Relaxed structures: F-43m AlP(110) on R-3 Y6WO12(11-20)

5 cells of AlP(110) on 2 of Y6WO12(11-20), with [1-12] along [1-10-1]; the film is strained by +3.4% and −4.3% in the plane and +0.5% along its normal. The learned potential PET-MAD placed the film on the substrate, for up to three pairs of terminations. DFT then relaxed up to 6 Å on each side of the interface, with the rest of the substrate held and the rest of the film rigid, and the same atoms of each slab alone.

The interface (50 Al, 96 O, 50 P, 8 W and 48 Y atoms), relaxed in r2SCAN+rVV10:
252
Lattice="6.4185 0 0 2.5511 16.278 0 0 0 51.84" pbc="T T F"
Y 4.058 0.94 6.677
O 1.242 7.071 6.671
Y 2.125 9.079 6.677
O 5.726 15.21 6.671
O 2.212 1.474 7.418
O 5.062 2.821 7.396
O 6.696 9.613 7.418
O 3.128 10.96 7.396
Y 5.689 7.634 7.561
Y 3.756 15.773 7.561
O 4.864 5.542 7.688
O 2.93 13.681 7.688
O 3.515 8.029 7.854
O 8 16.168 7.854
Y 2.58 5.819 7.962
Y 7.065 13.958 7.962
O 0.835 4.333 8.323
O 5.32 12.472 8.323
W 5.476 4.03 8.701
W 3.542 12.169 8.701
O 3.512 3.974 9.274
O 7.997 12.113 9.274
Y 1.96 2.304 9.502
Y 6.445 10.443 9.502
O 1.134 0.105 9.584
O 5.619 8.244 9.584
O 6.051 2.58 9.902
O 2.262 6.584 9.908
O 4.117 10.719 9.902
O 6.747 14.723 9.908
Y 5.442 0.359 10.222
Y 3.508 8.498 10.222
O 5.586 5.128 10.401
O 3.653 13.267 10.401
O 3.431 0.95 10.735
O 1.497 9.089 10.735
Y 6.74 7.112 11.053
Y 4.806 15.251 11.053
Y 3.251 5.057 11.3
Y 7.736 13.196 11.3
O 2.039 3.118 11.575
O 6.524 11.257 11.575
O 4.267 7.066 12.006
O 8.752 15.205 12.006
Y 6.444 3.763 12.154
Y 4.51 11.902 12.154
O 1.277 5.663 12.359
O 5.762 13.802 12.359
O 5.856 1.503 12.52
O 3.923 9.642 12.52
Y 3.479 1.859 12.771
O 4.34 3.975 12.824
Y 7.964 9.998 12.771
O 2.406 12.114 12.824
O 1.858 0.17 13.087
O 6.343 8.309 13.087
W 0 0 13.601
W 4.485 8.139 13.601
O 2.627 7.97 14.115
O 7.112 16.108 14.115
O 6.563 4.164 14.378
Y 1.006 6.28 14.431
O 4.63 12.303 14.378
Y 5.49 14.419 14.431
O 5.047 6.636 14.682
O 3.113 14.775 14.682
O 3.208 2.477 14.843
O 7.693 10.616 14.843
Y 4.46 4.377 15.048
Y 2.526 12.515 15.048
O 0.217 1.073 15.196
O 4.702 9.213 15.196
O 2.456 5.013 15.62
O 6.941 13.152 15.62
Y 1.284 3.069 15.878
Y 5.769 11.208 15.878
Y 4.167 1.001 16.193
Y 2.234 9.14 16.193
O 7.481 7.196 16.45
O 5.547 15.335 16.45
O 5.234 2.996 16.874
O 3.3 11.135 16.874
Y 5.477 7.832 17.023
Y 3.543 15.971 17.023
O 2.244 1.593 17.227
O 6.728 9.732 17.227
O 4.889 5.573 17.388
O 2.956 13.712 17.388
Y 2.512 5.929 17.639
Y 6.997 14.068 17.639
O 3.373 8.044 17.692
O 7.858 16.183 17.692
O 0.891 4.239 17.956
O 5.376 12.378 17.956
W 5.452 4.069 18.469
W 3.518 12.209 18.469
O 3.594 3.9 18.983
O 8.079 12.039 18.983
O 1.112 0.095 19.247
O 5.596 8.234 19.247
Y 1.972 2.21 19.299
Y 6.457 10.349 19.299
O 6.014 2.566 19.551
O 4.08 10.705 19.551
O 2.241 6.546 19.712
O 6.726 14.685 19.712
Y 5.426 0.307 19.916
Y 3.493 8.446 19.916
O 5.669 5.143 20.065
O 3.735 13.282 20.065
O 3.412 0.951 20.509
O 1.469 9.105 20.491
Y 6.728 7.153 20.738
Y 4.767 15.282 20.769
Y 3.225 5.092 21.032
Y 7.658 13.206 21.032
O 6.474 11.264 21.338
O 2.049 3.126 21.358
O 4.349 7.07 21.593
O 2.392 15.22 21.652
Y 6.464 3.775 21.845
Y 4.46 11.836 21.889
O 3.833 9.601 22.048
O 5.809 1.503 22.186
O 1.317 5.67 22.194
O 5.719 13.76 22.215
O 4.387 4.014 22.534
O 2.337 12.085 22.539
Y 3.506 1.799 22.559
Y 7.919 9.924 22.57
O 6.455 8.195 22.747
O 1.906 0.079 22.823
W 4.433 8.149 23.232
W 8.87 16.273 23.323
O 2.673 7.911 23.731
O 7.099 15.982 23.715
Y 7.371 6.508 24.136
Y 5.272 14.541 24.135
O 6.612 4.286 24.195
O 5.073 6.665 24.25
O 4.403 12.286 24.236
O 3.01 14.73 24.341
O 4.878 9.422 24.425
O 3.279 2.713 24.603
Y 4.448 4.575 24.622
Y 2.254 12.621 24.628
O 0.337 1.162 24.691
O 7.502 10.743 24.684
Y 1.373 2.923 25.293
Y 5.599 11.08 25.535
O 6.436 13.26 25.697
O 2.823 5.704 25.82
Al 3.655 6.473 27.173
P 5.964 5.712 27.3
P 4.101 8.949 27.331
Al 6.65 13.531 27.425
P 6.496 15.876 27.367
P 2.257 12.319 27.544
P 1.618 2.483 27.92
Al 2.193 10.037 27.864
Al 1.904 0.207 28.125
Al 6.07 3.619 28.216
Al 6.992 6.583 29.323
Al 5.02 9.871 29.341
P 5.354 12.318 29.273
P 2.793 5.853 29.378
P 7.184 8.991 29.409
Al 4.775 0.12 29.488
Al 3.162 13.061 29.536
P 3.05 15.452 29.599
P 4.786 2.503 29.707
Al 2.711 3.522 29.675
P 6.026 5.829 31.388
Al 3.837 6.674 31.373
P 4.024 9.069 31.384
Al 1.827 9.85 31.41
P 1.994 12.245 31.434
Al 6.232 13.087 31.368
P 6.303 15.51 31.435
Al 1.598 0.124 31.483
P 1.65 2.527 31.515
Al 5.942 3.451 31.527
Al 4.792 0.122 33.377
P 4.897 2.521 33.377
Al 2.735 3.378 33.377
P 2.84 5.776 33.377
Al 7.096 6.633 33.377
P 7.201 9.032 33.377
Al 5.039 9.889 33.377
P 5.144 12.288 33.377
Al 2.982 13.144 33.377
P 3.087 15.543 33.377
Al 1.583 0.122 35.319
P 1.687 2.521 35.319
Al 5.944 3.378 35.319
P 6.049 5.776 35.319
Al 3.887 6.633 35.319
P 3.992 9.032 35.319
Al 1.83 9.889 35.319
P 1.935 12.288 35.319
Al 6.191 13.144 35.319
P 6.296 15.543 35.319
Al 4.792 0.122 37.261
P 4.897 2.521 37.261
Al 2.735 3.378 37.261
P 2.84 5.776 37.261
Al 7.096 6.633 37.261
P 7.201 9.032 37.261
Al 5.039 9.889 37.261
P 5.144 12.288 37.261
Al 2.982 13.144 37.261
P 3.087 15.543 37.261
Al 1.583 0.122 39.203
P 1.687 2.521 39.202
Al 5.944 3.378 39.203
P 6.049 5.776 39.202
Al 3.887 6.633 39.203
P 3.992 9.032 39.202
Al 1.83 9.889 39.203
P 1.935 12.288 39.202
Al 6.191 13.144 39.203
P 6.296 15.543 39.202
Al 4.801 0.137 41.118
Al 2.744 3.393 41.118
Al 7.105 6.649 41.118
Al 5.048 9.904 41.118
Al 2.991 13.16 41.118
P 4.913 2.539 41.158
P 2.856 5.795 41.158
P 7.218 9.05 41.158
P 5.16 12.306 41.158
P 3.103 15.562 41.158
P 1.691 2.521 43.063
P 6.052 5.777 43.063
P 3.995 9.032 43.063
P 1.938 12.288 43.063
P 6.299 15.544 43.063
Al 1.586 0.114 43.159
Al 5.947 3.37 43.159
Al 3.89 6.625 43.159
Al 1.833 9.881 43.159
Al 6.194 13.137 43.159
Al 5.124 0.366 44.586
Al 3.067 3.622 44.586
Al 7.428 6.878 44.586
Al 5.371 10.133 44.586
Al 3.314 13.389 44.586
P 5.02 2.604 45.197
P 2.963 5.86 45.197
P 7.324 9.116 45.197
P 5.267 12.371 45.197
P 3.21 15.627 45.197

The strained slab of F-43m AlP(110) alone (50 Al and 50 P atoms), relaxed in r2SCAN+rVV10:
100
Lattice="6.4185 0 0 2.5511 16.278 0 0 0 32" pbc="T T F"
P 1.804 2.603 7.079
P 6.164 5.858 7.079
P 4.107 9.114 7.079
P 2.05 12.37 7.078
P 6.412 15.625 7.079
Al 1.894 0.36 7.686
Al 6.256 3.616 7.686
Al 4.198 6.872 7.686
Al 2.141 10.128 7.686
Al 6.503 13.383 7.686
Al 4.785 0.111 9.118
Al 2.728 3.366 9.119
Al 7.089 6.622 9.118
Al 5.031 9.878 9.118
Al 2.974 13.133 9.118
P 4.894 2.513 9.218
P 2.836 5.769 9.218
P 7.197 9.025 9.218
P 5.14 12.28 9.218
P 3.084 15.536 9.218
P 1.701 2.541 11.123
P 6.062 5.797 11.123
P 4.005 9.053 11.123
P 1.948 12.308 11.123
P 6.309 15.563 11.123
Al 1.584 0.139 11.165
Al 5.945 3.395 11.165
Al 3.888 6.65 11.165
Al 1.831 9.906 11.165
Al 6.192 13.161 11.165
Al 4.786 0.126 13.087
P 4.891 2.525 13.086
Al 2.729 3.382 13.087
P 2.833 5.781 13.086
Al 7.09 6.638 13.087
P 7.195 9.036 13.086
Al 5.033 9.893 13.087
P 5.138 12.292 13.086
Al 2.976 13.149 13.087
P 3.08 15.547 13.086
Al 1.577 0.126 15.029
P 1.681 2.525 15.028
Al 5.938 3.382 15.029
P 6.043 5.781 15.028
Al 3.881 6.638 15.029
P 3.986 9.036 15.028
Al 1.824 9.893 15.029
P 1.928 12.292 15.028
Al 6.185 13.149 15.029
P 6.29 15.547 15.028
Al 4.786 0.126 16.971
P 4.891 2.525 16.97
Al 2.729 3.382 16.971
P 2.833 5.781 16.97
Al 7.09 6.638 16.971
P 7.195 9.036 16.97
Al 5.033 9.893 16.971
P 5.138 12.292 16.97
Al 2.976 13.149 16.971
P 3.08 15.547 16.97
Al 1.577 0.126 18.913
P 1.681 2.525 18.912
Al 5.938 3.382 18.913
P 6.043 5.781 18.912
Al 3.881 6.638 18.913
P 3.986 9.036 18.912
Al 1.824 9.893 18.913
P 1.928 12.292 18.912
Al 6.185 13.149 18.913
P 6.29 15.547 18.912
Al 4.795 0.141 20.828
Al 2.737 3.397 20.828
Al 7.099 6.653 20.828
Al 5.042 9.908 20.828
Al 2.984 13.164 20.828
P 4.907 2.544 20.868
P 2.85 5.799 20.868
P 7.211 9.055 20.868
P 5.154 12.31 20.868
P 3.097 15.566 20.868
P 1.685 2.525 22.773
P 6.046 5.781 22.773
P 3.989 9.037 22.773
P 1.932 12.292 22.773
P 6.293 15.548 22.773
Al 1.58 0.119 22.869
Al 5.941 3.374 22.869
Al 3.884 6.63 22.869
Al 1.827 9.885 22.869
Al 6.188 13.141 22.869
Al 5.118 0.371 24.295
Al 3.061 3.626 24.295
Al 7.422 6.882 24.295
Al 5.365 10.137 24.295
Al 3.308 13.393 24.295
P 5.014 2.609 24.906
P 2.957 5.864 24.906
P 7.318 9.12 24.906
P 5.261 12.376 24.906
P 3.204 15.631 24.906
